Relaxed structures: Pd(001) on Sc2O3(110) (bixbyite structure)

The metal film is strained to fit the substrate, and the learned potential PET-MAD placed it. DFT then relaxed the substrate's upper half and the film's two nearest planes, with the rest of the film rigid.

The substrate's slab alone (48 O and 32 Sc atoms), relaxed in r2SCAN+rVV10:
80
Lattice="-2.8328 8.0123 0 -8.4983 0 0 0 0 31.538" pbc="T T F"
O -3.142 1.201 5.5
O -3.72 6.732 5.508
Sc -7.443 5.086 5.617
O -8.065 7.026 5.58
O -6.386 3.327 5.669
Sc -4.467 2.662 5.793
O -9.337 4.728 5.83
Sc -10.151 6.725 5.796
O -7.642 0.672 5.874
Sc -1.221 0.722 5.96
O -3.653 3.979 7
Sc -6.903 7.855 7.01
Sc -7.137 2.012 7.245
O -6.36 5.746 7.156
O -9.188 2.316 7.304
Sc -4.261 5.977 7.326
O -5.024 1.665 7.42
Sc -1.625 4.112 7.621
O -2.196 6.198 7.683
O -4.843 7.965 7.674
O -7.681 0.731 8.933
Sc -4.477 3.147 8.887
O -7.677 7.304 8.915
O -6.605 3.238 8.996
Sc -1.202 1.279 9.107
Sc -6.884 5.287 9.134
O -8.908 4.862 9.195
O -2.437 3.002 9.269
O -4.722 5.174 9.267
Sc -9.705 6.878 9.362
O -2.162 0.096 10.507
Sc -6.889 1.864 10.559
O -4.737 2.042 10.587
Sc -1.422 4.009 10.836
O -2.42 5.863 10.77
Sc -7.082 8.01 10.808
O -8.91 2.149 10.91
O -6.601 5.97 11.083
Sc -4.452 6.153 11.085
O -9.168 7.912 11.157
Sc -1.623 1.147 12.319
O -6.604 2.821 12.402
O -8.908 4.99 12.41
O -2.429 3.14 12.473
Sc -4.459 2.721 12.59
Sc -10.119 6.715 12.57
O -3.655 0.722 12.72
O -4.739 4.774 12.662
O -3.655 7.283 12.732
Sc -6.884 4.873 12.848
O -0.678 1.776 14.045
O -9.3 7.995 13.977
Sc -9.713 3.85 14.051
Sc -7.085 2.002 14.259
Sc -4.259 6.008 14.293
O -6.333 6.34 14.259
O -2.172 5.66 14.366
Sc -4.47 0.152 14.513
O -5.008 2.231 14.574
O -7.677 4.009 14.651
Sc -10.15 7.106 15.805
O -2.044 3.248 15.867
O -4.857 4.715 15.919
O -3.761 7.242 15.9
O -7.569 1.198 16.133
Sc -1.217 1.267 16.063
Sc -6.862 5.294 16.142
O -3.283 0.88 16.156
O -8.081 7.011 16.218
Sc -4.114 2.84 16.459
O -7.792 4.085 17.477
Sc -4.012 5.781 17.463
O -10.416 5.99 17.459
Sc -1.465 3.984 17.646
Sc -7.094 7.987 17.61
O -5.344 1.708 17.816
Sc -7.347 2.216 17.805
O -5.894 6.429 17.837
O -0.845 1.958 17.983
O -3.442 3.921 18.064

The strained film alone (36 Pd atoms), relaxed in r2SCAN+rVV10:
36
Lattice="-2.8328 8.0123 0 -8.4983 0 0 0 0 31.538" pbc="T T F"
Pd -5.922 0.503 20.304
Pd -3.404 1.393 20.304
Pd -0.886 2.283 20.304
Pd -6.866 3.174 20.304
Pd -4.348 4.064 20.304
Pd -1.83 4.954 20.304
Pd -7.811 5.845 20.304
Pd -5.293 6.735 20.304
Pd -2.775 7.625 20.304
Pd -1.672 0.503 22.224
Pd -7.653 1.394 22.224
Pd -5.135 2.284 22.224
Pd -2.617 3.174 22.224
Pd -8.597 4.064 22.224
Pd -6.079 4.955 22.224
Pd -3.561 5.845 22.224
Pd -9.541 6.735 22.224
Pd -7.023 7.625 22.224
Pd -5.92 0.505 24.152
Pd -3.402 1.395 24.152
Pd -0.884 2.285 24.152
Pd -6.865 3.175 24.152
Pd -4.347 4.066 24.152
Pd -1.829 4.956 24.152
Pd -7.809 5.846 24.152
Pd -5.291 6.737 24.152
Pd -2.773 7.627 24.152
Pd -1.671 0.505 26.097
Pd -7.652 1.395 26.097
Pd -5.134 2.285 26.097
Pd -2.616 3.175 26.097
Pd -8.596 4.066 26.097
Pd -6.078 4.956 26.097
Pd -3.56 5.846 26.097
Pd -9.54 6.737 26.097
Pd -7.022 7.627 26.097
